Relaxed structures from a DFT study of the reaction Si2H6(g) → SiH3* + SiH3* (dissociative adsorption; SiH3 goes to the C atom and SiH3 to the Si atom) at an atom of a step's edge and a top atom bonded to it (bare Si and bare C) on otherwise H-covered 4H-SiC(000-1) with bilayer steps

They can include metastable forms and reference structures, such as a clean host or a free molecule. Learned potentials proposed many of the starting structures, and made any amorphous part.

A slab (C80H76Si82), relaxed in r2SCAN+rVV10 with the first 96 atoms held:
238
Lattice="12.2996 0 0 0 21.3035 0 0 0 25" pbc="T T F"
H 0 0 6
H 3.075 0 6
H 6.15 0 6
H 9.225 0 6
H 1.537 2.663 6
H 4.612 2.663 6
H 7.687 2.663 6
H 10.762 2.663 6
H 0 5.326 6
H 3.075 5.326 6
H 6.15 5.326 6
H 9.225 5.326 6
H 1.537 7.989 6
H 4.612 7.989 6
H 7.687 7.989 6
H 10.762 7.989 6
H 0 10.652 6
H 3.075 10.652 6
H 6.15 10.652 6
H 9.225 10.652 6
H 1.537 13.315 6
H 4.612 13.315 6
H 7.687 13.315 6
H 10.762 13.315 6
H 0 15.978 6
H 3.075 15.978 6
H 6.15 15.978 6
H 9.225 15.978 6
H 1.537 18.641 6
H 4.612 18.641 6
H 7.687 18.641 6
H 10.762 18.641 6
Si 0 0 7.49
Si 3.075 0 7.49
Si 6.15 0 7.49
Si 9.225 0 7.49
Si 1.537 2.663 7.49
Si 4.612 2.663 7.49
Si 7.687 2.663 7.49
Si 10.762 2.663 7.49
Si 0 5.326 7.49
Si 3.075 5.326 7.49
Si 6.15 5.326 7.49
Si 9.225 5.326 7.49
Si 1.537 7.989 7.49
Si 4.612 7.989 7.49
Si 7.687 7.989 7.49
Si 10.762 7.989 7.49
Si 0 10.652 7.49
Si 3.075 10.652 7.49
Si 6.15 10.652 7.49
Si 9.225 10.652 7.49
Si 1.537 13.315 7.49
Si 4.612 13.315 7.49
Si 7.687 13.315 7.49
Si 10.762 13.315 7.49
Si 0 15.978 7.49
Si 3.075 15.978 7.49
Si 6.15 15.978 7.49
Si 9.225 15.978 7.49
Si 1.537 18.641 7.49
Si 4.612 18.641 7.49
Si 7.687 18.641 7.49
Si 10.762 18.641 7.49
C 0 1.775 8.117
C 3.075 1.775 8.117
C 6.15 1.775 8.117
C 9.225 1.775 8.117
C 1.537 4.438 8.117
C 4.612 4.438 8.117
C 7.687 4.438 8.117
C 10.762 4.438 8.117
C 0 7.101 8.117
C 3.075 7.101 8.117
C 6.15 7.101 8.117
C 9.225 7.101 8.117
C 1.537 9.764 8.117
C 4.612 9.764 8.117
C 7.687 9.764 8.117
C 10.762 9.764 8.117
C 0 12.427 8.117
C 3.075 12.427 8.117
C 6.15 12.427 8.117
C 9.225 12.427 8.117
C 1.537 15.09 8.117
C 4.612 15.09 8.117
C 7.687 15.09 8.117
C 10.762 15.09 8.117
C 0 17.753 8.117
C 3.075 17.753 8.117
C 6.15 17.753 8.117
C 9.225 17.753 8.117
C 1.537 20.416 8.117
C 4.612 20.416 8.117
C 7.687 20.416 8.117
C 10.762 20.416 8.117
Si 0 1.778 10.002
Si 3.075 1.778 10.002
Si 6.149 1.778 10.002
Si 9.225 1.778 10.002
Si 1.537 4.442 9.999
Si 4.611 4.44 9.997
Si 7.688 4.437 9.998
Si 10.763 4.44 9.998
Si 0.002 7.104 10
Si 3.07 7.11 9.999
Si 6.151 7.096 9.998
Si 9.228 7.102 9.998
Si 1.538 9.759 10.001
Si 4.591 9.772 10.005
Si 7.703 9.764 9.992
Si 10.768 9.761 10
Si 0.004 12.421 9.999
Si 3.078 12.423 10.002
Si 6.14 12.423 10
Si 9.227 12.424 9.998
Si 1.538 15.088 10.009
Si 4.612 15.088 10.009
Si 7.686 15.088 10.008
Si 10.764 15.088 10.008
Si 0 17.746 10.014
Si 3.075 17.746 10.015
Si 6.15 17.746 10.014
Si 9.225 17.746 10.014
Si 1.538 20.421 9.986
Si 4.612 20.421 9.986
Si 7.687 20.421 9.986
Si 10.762 20.421 9.986
C 1.537 0.889 10.591
C 4.612 0.889 10.591
C 7.687 0.889 10.591
C 10.762 0.888 10.591
C 0 3.554 10.591
C 3.075 3.555 10.592
C 6.149 3.555 10.592
C 9.225 3.554 10.592
C 1.537 6.215 10.583
C 4.61 6.217 10.58
C 7.689 6.214 10.584
C 10.762 6.215 10.583
C 0 8.872 10.632
C 3.066 8.87 10.627
C 6.159 8.869 10.627
C 9.228 8.872 10.631
C 1.538 11.532 10.63
C 4.61 11.544 10.638
C 7.687 11.533 10.628
C 10.763 11.532 10.63
C 0 14.194 10.629
C 3.074 14.196 10.629
C 6.15 14.196 10.628
C 9.225 14.194 10.629
C 0 19.537 10.567
C 3.075 19.537 10.567
C 6.15 19.537 10.567
C 9.225 19.537 10.567
C 1.537 16.866 10.664
C 4.612 16.866 10.664
C 7.688 16.866 10.664
C 10.762 16.866 10.664
H 1.537 0.883 11.692
H 4.612 0.883 11.692
H 7.687 0.883 11.692
H 10.762 0.883 11.692
H 0 3.558 11.693
H 3.075 3.558 11.693
H 6.149 3.557 11.694
H 9.225 3.556 11.693
H 1.539 6.204 11.683
H 4.591 6.193 11.679
H 7.703 6.193 11.684
H 10.764 6.2 11.682
H 0 19.583 11.661
H 3.075 19.583 11.661
H 6.15 19.583 11.661
H 9.225 19.583 11.661
Si 6.088 9.128 12.45
Si 0.011 8.865 12.515
Si 3.118 8.9 12.529
Si 9.229 8.865 12.507
Si 1.542 11.51 12.523
Si 7.69 11.54 12.514
Si 10.768 11.513 12.52
Si 0.002 14.169 12.518
Si 3.076 14.167 12.519
Si 6.148 14.171 12.517
Si 9.226 14.175 12.517
Si 4.606 11.483 12.567
Si 1.538 16.839 12.565
Si 4.612 16.84 12.565
Si 7.688 16.841 12.565
Si 10.763 16.841 12.565
H 6.119 7.338 13.043
H 3.115 7.476 13.023
H 9.214 7.464 13.036
H 12.297 7.461 13.035
C 1.545 9.73 13.12
C 7.686 9.729 13.123
C 10.762 9.73 13.121
C 0.001 12.393 13.117
C 3.07 12.397 13.124
C 6.153 12.399 13.12
C 9.231 12.395 13.119
C 1.538 15.047 13.115
C 4.612 15.048 13.115
C 7.688 15.048 13.114
C 10.764 15.047 13.116
C 4.606 9.742 13.155
C 0.001 17.598 13.314
C 3.075 17.598 13.314
C 6.15 17.599 13.314
C 9.225 17.598 13.313
H 0 18.688 13.302
H 3.075 18.689 13.301
H 6.15 18.689 13.301
H 9.226 18.689 13.301
H 5.046 5.586 14.219
H 1.553 9.742 14.219
H 10.763 9.734 14.22
H 7.648 9.769 14.219
H 0.002 12.401 14.217
H 3.062 12.396 14.224
H 6.166 12.404 14.22
H 9.226 12.403 14.219
H 1.538 15.035 14.216
H 4.613 15.035 14.216
H 7.687 15.036 14.215
H 10.763 15.036 14.216
H 0.001 17.297 14.37
H 3.075 17.298 14.37
H 6.15 17.298 14.37
H 9.225 17.298 14.37
Si 5.86 6.806 14.459
H 7.217 6.386 14.898
H 3.448 8.606 15.652
Si 4.888 8.376 15.883
H 5.702 9.6 16.034
H 4.994 7.648 17.193

A slab (C80H76Si82), relaxed in r2SCAN+rVV10 with the first 96 atoms held:
238
Lattice="12.2996 0 0 0 21.3035 0 0 0 25" pbc="T T F"
H 0 0 6
H 3.075 0 6
H 6.15 0 6
H 9.225 0 6
H 1.537 2.663 6
H 4.612 2.663 6
H 7.687 2.663 6
H 10.762 2.663 6
H 0 5.326 6
H 3.075 5.326 6
H 6.15 5.326 6
H 9.225 5.326 6
H 1.537 7.989 6
H 4.612 7.989 6
H 7.687 7.989 6
H 10.762 7.989 6
H 0 10.652 6
H 3.075 10.652 6
H 6.15 10.652 6
H 9.225 10.652 6
H 1.537 13.315 6
H 4.612 13.315 6
H 7.687 13.315 6
H 10.762 13.315 6
H 0 15.978 6
H 3.075 15.978 6
H 6.15 15.978 6
H 9.225 15.978 6
H 1.537 18.641 6
H 4.612 18.641 6
H 7.687 18.641 6
H 10.762 18.641 6
Si 0 0 7.49
Si 3.075 0 7.49
Si 6.15 0 7.49
Si 9.225 0 7.49
Si 1.537 2.663 7.49
Si 4.612 2.663 7.49
Si 7.687 2.663 7.49
Si 10.762 2.663 7.49
Si 0 5.326 7.49
Si 3.075 5.326 7.49
Si 6.15 5.326 7.49
Si 9.225 5.326 7.49
Si 1.537 7.989 7.49
Si 4.612 7.989 7.49
Si 7.687 7.989 7.49
Si 10.762 7.989 7.49
Si 0 10.652 7.49
Si 3.075 10.652 7.49
Si 6.15 10.652 7.49
Si 9.225 10.652 7.49
Si 1.537 13.315 7.49
Si 4.612 13.315 7.49
Si 7.687 13.315 7.49
Si 10.762 13.315 7.49
Si 0 15.978 7.49
Si 3.075 15.978 7.49
Si 6.15 15.978 7.49
Si 9.225 15.978 7.49
Si 1.537 18.641 7.49
Si 4.612 18.641 7.49
Si 7.687 18.641 7.49
Si 10.762 18.641 7.49
C 0 1.775 8.117
C 3.075 1.775 8.117
C 6.15 1.775 8.117
C 9.225 1.775 8.117
C 1.537 4.438 8.117
C 4.612 4.438 8.117
C 7.687 4.438 8.117
C 10.762 4.438 8.117
C 0 7.101 8.117
C 3.075 7.101 8.117
C 6.15 7.101 8.117
C 9.225 7.101 8.117
C 1.537 9.764 8.117
C 4.612 9.764 8.117
C 7.687 9.764 8.117
C 10.762 9.764 8.117
C 0 12.427 8.117
C 3.075 12.427 8.117
C 6.15 12.427 8.117
C 9.225 12.427 8.117
C 1.537 15.09 8.117
C 4.612 15.09 8.117
C 7.687 15.09 8.117
C 10.762 15.09 8.117
C 0 17.753 8.117
C 3.075 17.753 8.117
C 6.15 17.753 8.117
C 9.225 17.753 8.117
C 1.537 20.416 8.117
C 4.612 20.416 8.117
C 7.687 20.416 8.117
C 10.762 20.416 8.117
Si 0 1.778 10.002
Si 3.075 1.779 10.002
Si 6.15 1.777 10.002
Si 9.225 1.777 10.001
Si 1.537 4.442 9.999
Si 4.61 4.442 9.998
Si 7.689 4.437 9.997
Si 10.764 4.44 9.998
Si 0.002 7.104 10
Si 3.069 7.112 9.999
Si 6.15 7.098 9.999
Si 9.229 7.102 9.997
Si 1.54 9.759 10.001
Si 4.59 9.771 10.009
Si 7.702 9.764 9.993
Si 10.77 9.762 9.999
Si 0.004 12.421 9.999
Si 3.079 12.422 10.002
Si 6.138 12.423 10
Si 9.227 12.424 9.997
Si 1.539 15.088 10.009
Si 4.612 15.088 10.009
Si 7.686 15.088 10.008
Si 10.764 15.088 10.008
Si 0.001 17.746 10.014
Si 3.075 17.745 10.014
Si 6.15 17.745 10.014
Si 9.225 17.745 10.014
Si 1.538 20.421 9.986
Si 4.612 20.421 9.986
Si 7.687 20.421 9.986
Si 10.762 20.421 9.986
C 1.538 0.889 10.591
C 4.612 0.889 10.591
C 7.687 0.889 10.591
C 10.762 0.888 10.591
C 0 3.554 10.591
C 3.075 3.555 10.592
C 6.15 3.555 10.592
C 9.226 3.553 10.59
C 1.537 6.215 10.583
C 4.61 6.219 10.579
C 7.689 6.214 10.582
C 10.762 6.215 10.583
C -0.001 8.872 10.632
C 3.064 8.87 10.629
C 6.16 8.869 10.631
C 9.228 8.873 10.628
C 1.538 11.532 10.63
C 4.61 11.544 10.64
C 7.688 11.534 10.629
C 10.763 11.532 10.63
C 0 14.194 10.629
C 3.075 14.196 10.629
C 6.15 14.196 10.628
C 9.225 14.194 10.629
C 0 19.536 10.567
C 3.075 19.537 10.567
C 6.15 19.537 10.567
C 9.225 19.536 10.567
C 1.537 16.866 10.664
C 4.613 16.866 10.664
C 7.688 16.866 10.664
C 10.763 16.866 10.664
H 1.537 0.883 11.692
H 4.612 0.882 11.692
H 7.688 0.882 11.692
H 10.762 0.882 11.692
H 0 3.558 11.693
H 3.075 3.559 11.693
H 6.15 3.554 11.694
H 9.227 3.553 11.691
H 1.54 6.205 11.682
H 4.585 6.203 11.677
H 7.71 6.194 11.681
H 10.764 6.199 11.683
H 0 19.583 11.661
H 3.075 19.583 11.661
H 6.15 19.583 11.661
H 9.225 19.583 11.661
Si 0.012 8.864 12.514
Si 3.118 8.893 12.536
Si 9.228 8.873 12.501
Si 6.086 9.144 12.456
Si 1.543 11.508 12.523
Si 7.691 11.544 12.515
Si 10.769 11.513 12.52
Si 0.003 14.169 12.517
Si 3.078 14.164 12.518
Si 6.147 14.17 12.516
Si 9.227 14.176 12.516
Si 4.608 11.478 12.57
Si 1.539 16.838 12.565
Si 4.613 16.839 12.565
Si 7.688 16.841 12.565
Si 10.764 16.841 12.565
H 3.098 7.469 13.021
H 9.205 7.467 13.02
H 12.294 7.46 13.035
H 6.247 7.28 13.09
C 1.543 9.73 13.12
C 7.689 9.734 13.123
C 10.762 9.729 13.121
C 0.002 12.393 13.117
C 3.071 12.394 13.124
C 6.153 12.399 13.12
C 9.233 12.397 13.119
C 1.54 15.046 13.115
C 4.612 15.048 13.115
C 7.688 15.048 13.114
C 10.765 15.048 13.115
C 4.604 9.736 13.157
C 0.002 17.597 13.314
C 3.075 17.598 13.314
C 6.15 17.598 13.314
C 9.226 17.598 13.314
H 0.003 18.688 13.302
H 3.075 18.688 13.302
H 6.15 18.689 13.302
H 9.226 18.689 13.302
H 8.883 4.921 13.823
H 5.194 5.275 13.865
H 1.553 9.74 14.218
H 10.761 9.734 14.22
H 7.647 9.768 14.219
H 0.004 12.4 14.217
H 3.062 12.394 14.224
H 6.165 12.404 14.22
H 9.228 12.405 14.219
H 1.539 15.033 14.216
H 4.613 15.034 14.216
H 7.687 15.036 14.215
H 10.764 15.036 14.216
Si 6.088 6.378 14.301
H 0.001 17.297 14.37
H 3.076 17.297 14.37
H 6.15 17.297 14.37
H 9.225 17.297 14.37
Si 8.181 5.565 14.96
H 5.436 7.195 15.348
H 9.015 6.645 15.538
H 7.931 4.54 16.01

A slab (C80H76Si82), relaxed in r2SCAN+rVV10 with the first 96 atoms held:
238
Lattice="12.2996 0 0 0 21.3035 0 0 0 25" pbc="T T F"
H 0 0 6
H 3.075 0 6
H 6.15 0 6
H 9.225 0 6
H 1.537 2.663 6
H 4.612 2.663 6
H 7.687 2.663 6
H 10.762 2.663 6
H 0 5.326 6
H 3.075 5.326 6
H 6.15 5.326 6
H 9.225 5.326 6
H 1.537 7.989 6
H 4.612 7.989 6
H 7.687 7.989 6
H 10.762 7.989 6
H 0 10.652 6
H 3.075 10.652 6
H 6.15 10.652 6
H 9.225 10.652 6
H 1.537 13.315 6
H 4.612 13.315 6
H 7.687 13.315 6
H 10.762 13.315 6
H 0 15.978 6
H 3.075 15.978 6
H 6.15 15.978 6
H 9.225 15.978 6
H 1.537 18.641 6
H 4.612 18.641 6
H 7.687 18.641 6
H 10.762 18.641 6
Si 0 0 7.49
Si 3.075 0 7.49
Si 6.15 0 7.49
Si 9.225 0 7.49
Si 1.537 2.663 7.49
Si 4.612 2.663 7.49
Si 7.687 2.663 7.49
Si 10.762 2.663 7.49
Si 0 5.326 7.49
Si 3.075 5.326 7.49
Si 6.15 5.326 7.49
Si 9.225 5.326 7.49
Si 1.537 7.989 7.49
Si 4.612 7.989 7.49
Si 7.687 7.989 7.49
Si 10.762 7.989 7.49
Si 0 10.652 7.49
Si 3.075 10.652 7.49
Si 6.15 10.652 7.49
Si 9.225 10.652 7.49
Si 1.537 13.315 7.49
Si 4.612 13.315 7.49
Si 7.687 13.315 7.49
Si 10.762 13.315 7.49
Si 0 15.978 7.49
Si 3.075 15.978 7.49
Si 6.15 15.978 7.49
Si 9.225 15.978 7.49
Si 1.537 18.641 7.49
Si 4.612 18.641 7.49
Si 7.687 18.641 7.49
Si 10.762 18.641 7.49
C 0 1.775 8.117
C 3.075 1.775 8.117
C 6.15 1.775 8.117
C 9.225 1.775 8.117
C 1.537 4.438 8.117
C 4.612 4.438 8.117
C 7.687 4.438 8.117
C 10.762 4.438 8.117
C 0 7.101 8.117
C 3.075 7.101 8.117
C 6.15 7.101 8.117
C 9.225 7.101 8.117
C 1.537 9.764 8.117
C 4.612 9.764 8.117
C 7.687 9.764 8.117
C 10.762 9.764 8.117
C 0 12.427 8.117
C 3.075 12.427 8.117
C 6.15 12.427 8.117
C 9.225 12.427 8.117
C 1.537 15.09 8.117
C 4.612 15.09 8.117
C 7.687 15.09 8.117
C 10.762 15.09 8.117
C 0 17.753 8.117
C 3.075 17.753 8.117
C 6.15 17.753 8.117
C 9.225 17.753 8.117
C 1.537 20.416 8.117
C 4.612 20.416 8.117
C 7.687 20.416 8.117
C 10.762 20.416 8.117
Si 0 1.778 10.002
Si 3.075 1.778 10.002
Si 6.15 1.777 10
Si 9.225 1.777 10.002
Si 1.537 4.442 9.999
Si 4.611 4.44 9.996
Si 7.689 4.436 9.997
Si 10.764 4.44 9.998
Si 0.002 7.105 10.001
Si 3.069 7.112 10
Si 6.151 7.097 10
Si 9.228 7.102 9.998
Si 1.539 9.759 10.001
Si 4.59 9.771 10.008
Si 7.702 9.763 9.994
Si 10.768 9.761 10
Si 0.004 12.421 9.999
Si 3.079 12.422 10.003
Si 6.139 12.423 10
Si 9.227 12.424 9.997
Si 1.538 15.088 10.009
Si 4.611 15.088 10.009
Si 7.686 15.088 10.008
Si 10.764 15.088 10.008
Si 0.001 17.746 10.014
Si 3.075 17.746 10.014
Si 6.15 17.746 10.014
Si 9.225 17.746 10.014
Si 1.538 20.421 9.986
Si 4.612 20.421 9.986
Si 7.687 20.421 9.986
Si 10.762 20.421 9.986
C 1.538 0.889 10.591
C 4.613 0.889 10.591
C 7.687 0.889 10.591
C 10.762 0.888 10.591
C 0 3.554 10.591
C 3.075 3.554 10.592
C 6.15 3.554 10.585
C 9.226 3.553 10.591
C 1.537 6.215 10.583
C 4.611 6.217 10.582
C 7.689 6.214 10.584
C 10.762 6.215 10.583
C -0.001 8.872 10.632
C 3.065 8.871 10.628
C 6.159 8.867 10.632
C 9.228 8.871 10.631
C 1.538 11.533 10.63
C 4.61 11.544 10.64
C 7.687 11.534 10.626
C 10.762 11.532 10.63
C 0 14.194 10.629
C 3.074 14.196 10.629
C 6.15 14.196 10.628
C 9.225 14.195 10.628
C 0 19.537 10.567
C 3.075 19.537 10.567
C 6.15 19.537 10.567
C 9.225 19.537 10.567
C 1.537 16.866 10.664
C 4.612 16.867 10.664
C 7.688 16.867 10.664
C 10.762 16.866 10.664
H 1.538 0.883 11.692
H 4.614 0.884 11.692
H 7.686 0.884 11.692
H 10.762 0.883 11.692
H 6.149 3.544 11.684
H 0 3.558 11.693
H 3.075 3.558 11.693
H 9.227 3.555 11.692
H 1.539 6.205 11.683
H 4.59 6.197 11.682
H 7.705 6.193 11.684
H 10.764 6.199 11.683
H 0 19.583 11.661
H 3.075 19.583 11.661
H 6.15 19.583 11.661
H 9.225 19.583 11.661
Si 0.01 8.866 12.515
Si 3.116 8.896 12.534
Si 9.226 8.869 12.507
Si 6.086 9.144 12.455
Si 1.542 11.511 12.523
Si 7.691 11.545 12.511
Si 10.768 11.514 12.52
Si 0.002 14.17 12.517
Si 3.077 14.166 12.518
Si 6.147 14.171 12.517
Si 9.227 14.177 12.516
Si 4.607 11.48 12.571
Si 1.538 16.839 12.565
Si 4.612 16.841 12.565
Si 7.687 16.842 12.565
Si 10.763 16.842 12.565
H 3.089 7.471 13.012
H 9.198 7.468 13.043
H 12.296 7.461 13.035
H 6.129 7.247 13.099
C 1.542 9.732 13.119
C 7.688 9.739 13.118
C 10.76 9.73 13.121
C 0.001 12.394 13.117
C 3.07 12.396 13.124
C 6.153 12.4 13.119
C 9.232 12.398 13.117
C 1.539 15.047 13.115
C 4.612 15.049 13.115
C 7.687 15.049 13.114
C 10.764 15.049 13.115
C 4.603 9.737 13.159
C 0.001 17.599 13.314
C 3.075 17.599 13.314
C 6.15 17.599 13.314
C 9.225 17.6 13.313
H 0.003 18.689 13.302
H 3.074 18.689 13.302
H 6.149 18.69 13.302
H 9.226 18.69 13.302
H 7.691 4.125 13.776
H 5.306 3.73 13.905
H 1.554 9.742 14.218
H 10.762 9.735 14.22
H 7.644 9.776 14.213
H 0.002 12.401 14.217
H 3.06 12.397 14.224
H 6.168 12.404 14.219
H 9.225 12.405 14.218
H 1.538 15.034 14.216
H 4.612 15.035 14.216
H 7.687 15.037 14.215
H 10.764 15.038 14.216
H 0.001 17.298 14.37
H 3.075 17.298 14.37
H 6.15 17.298 14.37
H 9.225 17.298 14.37
Si 6.449 4.446 14.525
Si 6.035 6.751 14.533
H 4.681 7.069 15.027
H 7.072 7.489 15.29
H 6.597 3.982 15.929

A slab (C80H76Si82), relaxed in r2SCAN+rVV10 with the first 96 atoms held:
238
Lattice="12.2996 0 0 0 21.3035 0 0 0 25" pbc="T T F"
H 0 0 6
H 3.075 0 6
H 6.15 0 6
H 9.225 0 6
H 1.537 2.663 6
H 4.612 2.663 6
H 7.687 2.663 6
H 10.762 2.663 6
H 0 5.326 6
H 3.075 5.326 6
H 6.15 5.326 6
H 9.225 5.326 6
H 1.537 7.989 6
H 4.612 7.989 6
H 7.687 7.989 6
H 10.762 7.989 6
H 0 10.652 6
H 3.075 10.652 6
H 6.15 10.652 6
H 9.225 10.652 6
H 1.537 13.315 6
H 4.612 13.315 6
H 7.687 13.315 6
H 10.762 13.315 6
H 0 15.978 6
H 3.075 15.978 6
H 6.15 15.978 6
H 9.225 15.978 6
H 1.537 18.641 6
H 4.612 18.641 6
H 7.687 18.641 6
H 10.762 18.641 6
Si 0 0 7.49
Si 3.075 0 7.49
Si 6.15 0 7.49
Si 9.225 0 7.49
Si 1.537 2.663 7.49
Si 4.612 2.663 7.49
Si 7.687 2.663 7.49
Si 10.762 2.663 7.49
Si 0 5.326 7.49
Si 3.075 5.326 7.49
Si 6.15 5.326 7.49
Si 9.225 5.326 7.49
Si 1.537 7.989 7.49
Si 4.612 7.989 7.49
Si 7.687 7.989 7.49
Si 10.762 7.989 7.49
Si 0 10.652 7.49
Si 3.075 10.652 7.49
Si 6.15 10.652 7.49
Si 9.225 10.652 7.49
Si 1.537 13.315 7.49
Si 4.612 13.315 7.49
Si 7.687 13.315 7.49
Si 10.762 13.315 7.49
Si 0 15.978 7.49
Si 3.075 15.978 7.49
Si 6.15 15.978 7.49
Si 9.225 15.978 7.49
Si 1.537 18.641 7.49
Si 4.612 18.641 7.49
Si 7.687 18.641 7.49
Si 10.762 18.641 7.49
C 0 1.775 8.117
C 3.075 1.775 8.117
C 6.15 1.775 8.117
C 9.225 1.775 8.117
C 1.537 4.438 8.117
C 4.612 4.438 8.117
C 7.687 4.438 8.117
C 10.762 4.438 8.117
C 0 7.101 8.117
C 3.075 7.101 8.117
C 6.15 7.101 8.117
C 9.225 7.101 8.117
C 1.537 9.764 8.117
C 4.612 9.764 8.117
C 7.687 9.764 8.117
C 10.762 9.764 8.117
C 0 12.427 8.117
C 3.075 12.427 8.117
C 6.15 12.427 8.117
C 9.225 12.427 8.117
C 1.537 15.09 8.117
C 4.612 15.09 8.117
C 7.687 15.09 8.117
C 10.762 15.09 8.117
C 0 17.753 8.117
C 3.075 17.753 8.117
C 6.15 17.753 8.117
C 9.225 17.753 8.117
C 1.537 20.416 8.117
C 4.612 20.416 8.117
C 7.687 20.416 8.117
C 10.762 20.416 8.117
Si 0 1.779 10.002
Si 3.075 1.779 10.003
Si 6.15 1.779 10.002
Si 9.225 1.778 10.002
Si 1.538 4.441 9.999
Si 4.612 4.438 9.997
Si 7.689 4.438 9.996
Si 10.762 4.441 9.999
Si 0 7.104 10
Si 3.073 7.105 9.998
Si 6.15 7.098 10.002
Si 9.229 7.105 9.994
Si 1.536 9.763 9.999
Si 4.614 9.758 10.007
Si 7.686 9.758 10.007
Si 10.763 9.763 9.998
Si -0.001 12.424 9.998
Si 3.075 12.422 9.999
Si 6.149 12.422 9.999
Si 9.224 12.422 9.998
Si 1.537 15.09 10.007
Si 4.612 15.09 10.007
Si 7.687 15.089 10.008
Si 10.761 15.09 10.008
Si 0 17.747 10.014
Si 3.075 17.747 10.014
Si 6.15 17.747 10.014
Si 9.224 17.747 10.014
Si 1.538 20.422 9.986
Si 4.613 20.423 9.986
Si 7.687 20.422 9.986
Si 10.762 20.422 9.986
C 1.537 0.889 10.591
C 4.612 0.889 10.591
C 7.687 0.889 10.591
C 10.763 0.889 10.591
C 0 3.555 10.591
C 3.074 3.554 10.592
C 6.15 3.555 10.589
C 9.225 3.554 10.591
C 1.538 6.217 10.583
C 4.607 6.214 10.576
C 7.695 6.216 10.571
C 10.763 6.216 10.582
C 0 8.875 10.63
C 3.074 8.877 10.635
C 9.226 8.875 10.627
C 1.536 11.535 10.627
C 4.613 11.53 10.635
C 7.686 11.532 10.629
C 10.762 11.534 10.629
C -0.001 14.196 10.628
C 3.075 14.196 10.625
C 6.149 14.195 10.628
C 9.224 14.194 10.628
C 0 19.537 10.567
C 3.075 19.537 10.567
C 6.15 19.537 10.568
C 9.225 19.537 10.567
C 6.148 8.86 10.66
C 1.537 16.867 10.663
C 4.612 16.867 10.664
C 7.687 16.866 10.664
C 10.762 16.867 10.663
H 1.538 0.883 11.692
H 4.613 0.884 11.692
H 7.687 0.884 11.692
H 10.763 0.884 11.692
H 0 3.558 11.693
H 3.077 3.558 11.693
H 6.15 3.557 11.69
H 9.223 3.558 11.693
H 1.538 6.202 11.683
H 4.585 6.186 11.674
H 7.722 6.19 11.667
H 10.761 6.201 11.682
H 0 19.584 11.661
H 3.075 19.584 11.661
H 6.15 19.584 11.661
H 9.225 19.584 11.661
Si 0 8.87 12.51
Si 3.073 8.88 12.514
Si 9.228 8.874 12.504
Si 1.534 11.523 12.516
Si 4.611 11.522 12.527
Si 7.688 11.522 12.517
Si 10.761 11.519 12.52
Si -0.001 14.176 12.516
Si 3.074 14.177 12.511
Si 6.149 14.176 12.515
Si 9.224 14.176 12.517
Si 6.148 8.851 12.56
Si 1.537 16.845 12.564
Si 4.612 16.844 12.565
Si 7.686 16.844 12.565
Si 10.761 16.845 12.565
H 0.003 7.47 13.036
H 3.082 7.477 13.03
H 9.223 7.469 13.02
C 1.534 9.743 13.118
C 7.696 9.747 13.121
C 10.763 9.738 13.119
C 3.07 12.404 13.109
C 6.15 12.4 13.117
C 9.225 12.401 13.116
C 12.298 12.401 13.116
C 1.537 15.052 13.113
C 4.611 15.05 13.113
C 7.686 15.051 13.115
C 10.762 15.053 13.114
H 6.256 5.509 13.172
C 4.602 9.747 13.18
C -0.001 17.603 13.313
C 3.074 17.601 13.313
C 6.149 17.602 13.313
C 9.224 17.602 13.313
H 0 18.694 13.3
H 3.075 18.692 13.301
H 6.149 18.692 13.3
H 9.222 18.693 13.3
Si 6.173 6.829 13.852
H 1.522 9.743 14.217
H 10.76 9.737 14.218
H 7.728 9.751 14.22
H 0.001 12.407 14.216
H 3.063 12.426 14.208
H 6.155 12.417 14.217
H 9.222 12.407 14.217
H 1.54 15.038 14.214
H 4.609 15.036 14.214
H 7.686 15.038 14.216
H 10.762 15.04 14.215
H -0.001 17.303 14.369
H 3.074 17.301 14.369
H 6.149 17.302 14.37
H 9.224 17.303 14.37
H 4.94 6.782 14.686
H 7.324 6.903 14.793
Si 4.558 9.745 15.047
H 3.467 8.89 15.584
H 5.835 9.258 15.636
H 4.345 11.111 15.602
